Relaxed structures from a DFT study of randomly placed interstitial O atoms in NiSi (Pnma); 6.2 per 100 lattice sites

They can include metastable forms, forms that only their symmetry keeps from distorting, and reference structures, such as a clean host or a free molecule. Many lattices were held, and may come from another functional. Learned potentials proposed many of the starting structures, and made any amorphous part.

A periodic cell (96 Ni, 12 O and 96 Si atoms), relaxed in PBEsol with the lattice free:
204
Lattice="-0.0123 6.9318 -11.3089 -10.2255 -6.9562 -5.6794 -10.2111 6.9543 5.6557" pbc="T T T"
Ni -10.287 -0.982 -15.229
Si -11.875 0.828 -14.685
Si -13.721 2.562 -13.701
Si -8.591 2.692 -13.672
Ni -10.141 0.822 -13.207
Ni -15.301 4.283 -13.193
Ni -10.219 4.344 -13.163
Ni -5.062 4.428 -12.896
Ni -7.625 0.878 -12.626
Ni -12.692 0.838 -12.496
Ni -12.778 4.305 -12.462
Ni -7.572 4.373 -12.407
Si -11.177 2.581 -12.009
Si -11.144 -0.895 -11.902
Si -16.287 5.968 -11.949
Si -11.192 5.996 -11.858
Si -6.162 2.617 -11.762
Si -5.989 6.045 -11.693
Si -14.384 0.826 -11.051
Si -9.214 0.848 -11.025
Si -14.51 4.29 -10.962
Si -9.3 4.357 -10.994
Si -9.18 -2.539 -10.897
Si -4.168 4.332 -10.762
O -18.127 7.829 -10.555
Ni -12.898 2.622 -10.449
Ni -12.918 6.027 -10.379
Ni -12.838 -1.003 -10.306
Ni -17.905 5.693 -10.264
Ni -7.733 -0.773 -10.158
Ni -7.742 5.978 -10.185
Ni -2.598 6.061 -10.226
Ni -7.769 2.673 -10.128
Ni -10.183 2.583 -9.972
Ni -15.464 2.462 -9.915
Ni -10.148 -4.126 -9.657
Ni -10.179 -0.944 -9.746
Ni -15.44 6.038 -9.699
Ni -10.251 6.082 -9.686
Ni -5.267 2.643 -9.558
Ni -5.184 6.025 -9.51
Si -12.295 0.888 -9.167
Si -16.973 7.743 -9.161
Si -11.817 7.695 -9.168
Si -12.255 4.337 -9.087
Si -11.757 -2.595 -8.957
O -10.644 0.909 -8.973
Si -16.859 4.243 -9.03
Si -6.791 7.75 -9.028
Si -6.764 0.962 -8.919
O -10.606 4.246 -8.858
Si -6.795 4.345 -8.897
Si -1.638 4.385 -8.933
O -14.848 2.546 -8.063
Si -3.535 2.686 -8.072
Si -18.745 5.996 -8.08
Si -13.828 6.048 -8.109
Si -8.576 -0.91 -7.983
Si -3.513 6.08 -8.01
O -14.933 9.502 -7.951
Si -13.26 9.485 -8.036
Si -8.654 9.567 -7.993
Si -13.263 -0.94 -7.928
Si -8.645 6.092 -7.945
Si -8.525 2.583 -7.835
Si -13.226 2.613 -7.709
Ni -10.163 7.835 -7.493
Ni -5.078 7.798 -7.546
Ni -10.209 11.305 -7.48
Ni -10.14 -2.586 -7.387
Ni -5.131 4.287 -7.348
Ni -15.345 4.407 -7.301
Ni -15.406 7.628 -7.32
Ni -5.111 1.297 -7.212
Ni -15.415 0.88 -7.094
Ni -10.009 0.853 -7.142
Ni -12.61 7.567 -7.063
Ni -10.071 4.212 -6.973
Ni -17.816 4.205 -6.843
Ni -2.608 4.47 -6.815
Ni -7.631 7.852 -6.82
Ni -7.641 11.241 -6.788
Ni -7.563 -2.548 -6.738
Ni -7.527 0.755 -6.72
Ni -7.628 4.392 -6.684
Ni -12.69 4.551 -6.704
Ni -12.707 11.274 -6.734
Ni -12.696 -2.642 -6.601
Ni -12.617 0.793 -6.613
Si -6.12 6.129 -6.29
Si -6.069 9.525 -6.324
Si -5.934 -0.892 -6.202
Si -16.397 5.996 -6.173
Si -11.004 6.104 -6.152
Si -11.161 9.58 -6.234
Si -11.114 -4.298 -6.118
Si -11.085 -0.902 -6.075
Si -11.143 12.966 -6.14
Si -11.069 2.498 -5.969
Si -16.285 2.628 -6.029
O -2.182 2.663 -6.02
Si -6.171 2.701 -5.946
Si -9.268 7.954 -5.31
Si -9.361 11.263 -5.257
Si -9.305 -2.565 -5.178
Si -14.347 4.297 -5.16
O -13.212 7.909 -5.232
Si -14.417 -2.586 -5.067
Si -9.141 0.734 -5.087
Si -14.397 0.823 -5.067
Si -4.224 0.947 -5.067
Si -4.361 4.438 -5.126
Si -14.871 7.752 -5.091
Si -9.606 -6.074 -4.98
Si -9.231 4.268 -4.925
Ni -7.736 9.625 -4.68
Ni -12.842 -4.375 -4.595
Ni -12.839 -0.887 -4.57
Ni -7.624 -0.938 -4.632
Ni -12.841 2.492 -4.572
Ni -7.807 6.121 -4.639
Ni -7.659 -3.966 -4.488
Ni -17.956 2.555 -4.544
Ni -12.756 9.741 -4.493
Ni -12.845 6.051 -4.448
Ni -7.736 2.575 -4.323
Ni -2.862 2.808 -4.207
Ni -5.326 6.284 -4.206
Ni -5.086 -0.925 -3.988
Ni -15.509 5.873 -4.047
Ni -10.277 6.523 -4.019
Ni -10.275 9.561 -3.974
Ni -10.307 -4.248 -3.875
Ni -10.304 -0.901 -3.884
Ni -15.374 2.608 -3.887
Ni -15.411 -0.885 -3.841
Ni -10.19 2.198 -3.841
Ni -5.286 2.665 -3.747
O -10.395 4.456 -3.558
Si -11.921 -2.608 -3.358
Si -16.957 0.857 -3.376
Si -12.093 4.243 -3.405
Si -6.848 7.886 -3.435
Si -6.622 -2.494 -3.271
Si -6.681 0.732 -3.298
Si -11.885 0.78 -3.278
Si -2.08 0.912 -3.304
Si -17.032 4.265 -3.318
Si -6.768 4.457 -3.34
Si -11.854 7.942 -3.258
Si -8.599 -0.982 -2.467
Si -8.599 9.556 -2.46
O -4.691 6.136 -2.39
Si -8.604 6.269 -2.429
Si -13.716 -0.89 -2.339
Si -3.458 -0.948 -2.337
Si -13.691 2.504 -2.323
Si -18.789 2.671 -2.252
Si -8.582 2.471 -2.161
Si -13.379 6.064 -2.248
Si -3.557 2.662 -2.118
O -15.078 6.22 -2.065
Ni -15.299 0.819 -1.802
Ni -15.262 4.101 -1.764
Ni -10.1 11.342 -1.821
Ni -10.16 0.772 -1.71
Ni -5.013 0.775 -1.718
Ni -10.14 7.833 -1.732
Ni -20.305 0.88 -1.46
Ni -10.058 4.238 -1.549
Ni -5.087 4.339 -1.547
Ni -17.788 0.831 -1.301
Ni -7.634 4.738 -1.208
Ni -7.623 7.922 -1.156
Ni -7.654 0.438 -1.135
Ni -12.733 0.817 -1.087
Ni -12.63 4.244 -1.137
Ni -12.725 7.814 -1.144
Ni -2.492 0.843 -1.028
O -7.44 2.602 -0.781
Si -16.322 2.581 -0.596
Si -11.09 2.511 -0.502
Si -5.754 2.538 -0.51
Si -11.137 6.077 -0.539
Si -10.733 9.639 -0.513
Si -6.077 6.123 -0.323
Si -14.444 0.825 0.393
Si -14.348 4.289 0.419
Si -9.287 0.788 0.502
Si -9.247 4.354 0.537
Si -9.245 7.804 0.463
Si -4.174 0.795 0.552
Ni -12.803 2.573 1.009
Ni -12.851 6.109 0.986
Ni -7.764 6.106 1.146
Ni -7.798 2.578 1.24
Ni -15.435 2.526 1.462
Ni -10.25 5.99 1.632
Ni -10.284 2.578 1.711
Ni -5.192 2.566 1.713
Si -11.847 4.392 2.216
Si -6.783 4.333 2.309
O -10.614 7.899 2.31
Si -8.618 6.03 3.351

A periodic cell (96 Ni, 12 O and 96 Si atoms), relaxed in PBEsol with the lattice free:
204
Lattice="0.0037 -0.0392 -11.1613 -10.0956 -10.5958 -0.0286 -10.1271 10.6331 0.0354" pbc="T T T"
Si -9.235 0.884 -10.777
Si -14.268 4.378 -10.794
Si -9.222 -6.244 -10.658
Si -9.215 -2.782 -10.653
Si -14.336 -2.662 -10.658
Si -19.297 0.788 -10.735
Si -14.606 0.945 -10.661
Si -4.182 -2.771 -10.645
Si -4.051 0.894 -10.594
Si -9.119 4.429 -10.643
Si -9.17 8.112 -10.643
Si -14.187 -6.186 -10.548
O -12.892 0.994 -10.477
Ni -7.7 -4.483 -10.172
Ni -7.644 -8.012 -10.138
Ni -12.702 -1.211 -10.051
Ni -2.639 -1.038 -10.081
Ni -17.705 -0.848 -10.138
Ni -12.693 6.263 -10.072
Ni -12.728 -4.375 -9.999
Ni -7.644 2.56 -9.961
Ni -12.68 2.989 -10.005
Ni -2.646 2.576 -9.851
Ni -10.235 -8.104 -9.762
Ni -7.712 -0.61 -9.803
Ni -10.127 2.659 -9.809
Ni -7.699 6.11 -9.709
Ni -10.125 -1.051 -9.605
Ni -10.113 6.415 -9.558
Ni -5.042 -4.769 -9.538
Ni -15.241 -0.875 -9.473
Ni -10.196 -4.523 -9.393
Ni -15.277 -4.43 -9.424
Ni -5.095 -0.632 -9.426
Ni -5.108 2.632 -9.366
Ni -15.262 2.744 -9.414
Ni -10.215 9.777 -9.401
O -5.391 -2.7 -9.224
Si -7.089 -2.622 -8.958
O -10.568 0.868 -8.95
Si -11.73 -6.219 -8.941
Si -6.719 -6.184 -8.915
Si -11.647 -2.68 -8.85
Si -16.789 -2.589 -8.879
Si -1.682 0.733 -8.883
Si -16.77 0.861 -8.88
Si -12.216 0.906 -8.839
Si -6.65 4.325 -8.792
O -10.299 4.448 -8.838
Si -11.968 4.577 -8.753
Si -11.7 7.957 -8.827
Si -6.623 0.945 -8.662
O -9.767 -8.051 -7.875
Si -8.093 -8.003 -7.876
Si -8.477 -4.513 -7.891
Si -18.636 -0.771 -7.931
Si -13.628 -0.815 -7.886
Si -13.586 -4.397 -7.846
Si -3.422 -0.914 -7.814
Si -3.492 2.479 -7.781
Si -13.553 2.772 -7.792
Si -13.587 6.174 -7.793
Si -8.487 -0.803 -7.705
Si -8.462 2.57 -7.739
Si -8.516 6.239 -7.644
Ni -9.989 -2.539 -7.355
Ni -15.071 -2.605 -7.315
Ni -15.096 0.972 -7.321
Ni -15.142 4.438 -7.269
Ni -4.923 4.369 -7.26
Ni -10.124 -9.929 -7.203
Ni -10.063 -6.166 -7.246
Ni -4.96 -2.705 -7.215
Ni -10.033 7.944 -7.249
Ni -4.98 0.805 -7.114
Ni -10.011 0.983 -7.048
Ni -9.924 4.44 -6.909
Ni -12.552 -6.541 -6.745
Ni -7.523 -2.736 -6.703
Ni -17.641 -2.276 -6.722
Ni -12.594 -2.313 -6.714
Ni -7.518 -6.205 -6.624
Ni -2.471 0.794 -6.597
Ni -17.601 0.864 -6.604
Ni -12.598 0.953 -6.599
Ni -7.485 4.179 -6.633
Ni -12.559 7.907 -6.637
Ni -12.534 4.49 -6.54
O -12.475 -4.416 -6.428
Ni -7.472 0.86 -6.442
Si -10.766 -4.355 -6.31
O -7.335 6.253 -6.231
Si -5.969 -4.459 -6.097
Si -15.723 -4.412 -6.115
Si -5.997 -1.006 -6.08
Si -15.993 -0.805 -6.098
Si -10.996 -0.827 -6.073
Si -11.042 -8.064 -6.016
Si -5.921 2.639 -6.012
Si -16.048 2.677 -6.047
Si -11.038 2.691 -5.991
Si -10.935 6.241 -5.983
Si -11.039 9.624 -6.009
Si -9.234 -6.276 -5.066
Si -14.158 -6.22 -5.053
Si -4.091 -2.839 -5.14
Si -9.214 -2.638 -5.108
Si -14.247 0.956 -5.052
Si -14.262 -2.516 -5.05
Si -4.086 0.776 -4.968
Si -19.308 0.861 -5.037
Si -9.222 0.895 -4.954
Si -14.261 4.459 -5.045
Si -9.157 8.058 -4.996
Si -9.157 4.42 -4.83
Ni -7.638 -8.004 -4.58
Ni -7.678 -4.477 -4.572
Ni -2.605 -1.028 -4.558
Ni -17.694 -0.807 -4.552
Ni -7.668 -0.958 -4.516
Ni -12.703 -0.821 -4.536
Ni -12.694 2.732 -4.483
Ni -7.653 2.676 -4.479
Ni -12.649 6.184 -4.494
Ni -12.793 -4.344 -4.374
Ni -2.604 2.545 -4.402
Ni -10.301 -4.437 -4.202
Ni -7.659 6.203 -4.178
Ni -5.118 -4.476 -3.862
Ni -15.263 -4.361 -3.895
Ni -5.086 -1.32 -3.949
Ni -10.18 -0.915 -3.866
Ni -15.193 -0.781 -3.855
Ni -10.187 -8.023 -3.84
Ni -15.201 2.688 -3.842
Ni -10.201 2.652 -3.766
Ni -5.071 2.833 -3.846
Ni -10.116 6.273 -3.785
Ni -10.201 9.723 -3.812
O -5.217 0.709 -3.529
Si -6.677 -6.264 -3.403
Si -11.737 -6.199 -3.399
Si -11.717 0.895 -3.402
Si -6.926 0.871 -3.385
Si -6.72 -2.724 -3.328
Si -11.755 -2.559 -3.335
Si -16.736 -2.53 -3.345
Si -1.681 0.733 -3.333
Si -16.755 0.928 -3.31
Si -6.627 4.389 -3.257
Si -11.686 4.477 -3.282
Si -11.698 7.917 -3.254
Si -8.49 -8.005 -2.352
Si -3.419 -1.176 -2.385
Si -18.572 -0.774 -2.4
Si -8.167 -4.531 -2.349
O -9.834 -4.372 -2.303
Si -13.622 -4.303 -2.322
Si -13.543 -0.86 -2.29
Si -8.522 -0.948 -2.315
Si -13.517 2.733 -2.276
Si -8.521 2.668 -2.29
Si -13.561 6.192 -2.286
Si -3.351 2.744 -2.219
Si -8.488 6.283 -2.122
Ni -10.049 -9.87 -1.846
Ni -15.094 -2.586 -1.751
Ni -10.035 0.858 -1.786
Ni -15.148 4.431 -1.799
Ni -10.074 -6.263 -1.68
Ni -5.006 -2.729 -1.684
Ni -15.071 0.966 -1.736
Ni -9.995 4.528 -1.734
Ni -10.026 8 -1.697
Ni -10.107 -2.484 -1.626
Ni -4.937 1.18 -1.557
Ni -4.965 4.318 -1.616
Ni -12.496 0.908 -1.321
Ni -12.6 -5.828 -1.161
Ni -7.538 -2.828 -1.158
Ni -17.64 -2.298 -1.18
Ni -2.566 0.475 -1.21
Ni -7.531 0.988 -1.202
Ni -7.55 -6.288 -1.102
Ni -12.608 -2.648 -1.081
Ni -17.614 0.93 -1.088
Ni -7.522 4.213 -1.112
Ni -12.545 4.5 -1.079
Ni -12.575 7.876 -1.018
O -12.403 -8.019 -0.804
Si -10.712 -8.074 -0.715
Si -11.061 2.745 -0.704
Si -16.026 -0.824 -0.565
Si -5.511 -0.779 -0.577
O -7.364 6.29 -0.628
Si -5.981 -4.515 -0.535
Si -15.757 -4.44 -0.529
Si -0.935 -0.953 -0.494
Si -11.092 -0.864 -0.544
O -7.191 -0.945 -0.497
Si -16.084 2.722 -0.532
Si -10.983 6.237 -0.504
Si -11.056 -4.354 -0.426
Si -6.011 2.673 -0.362
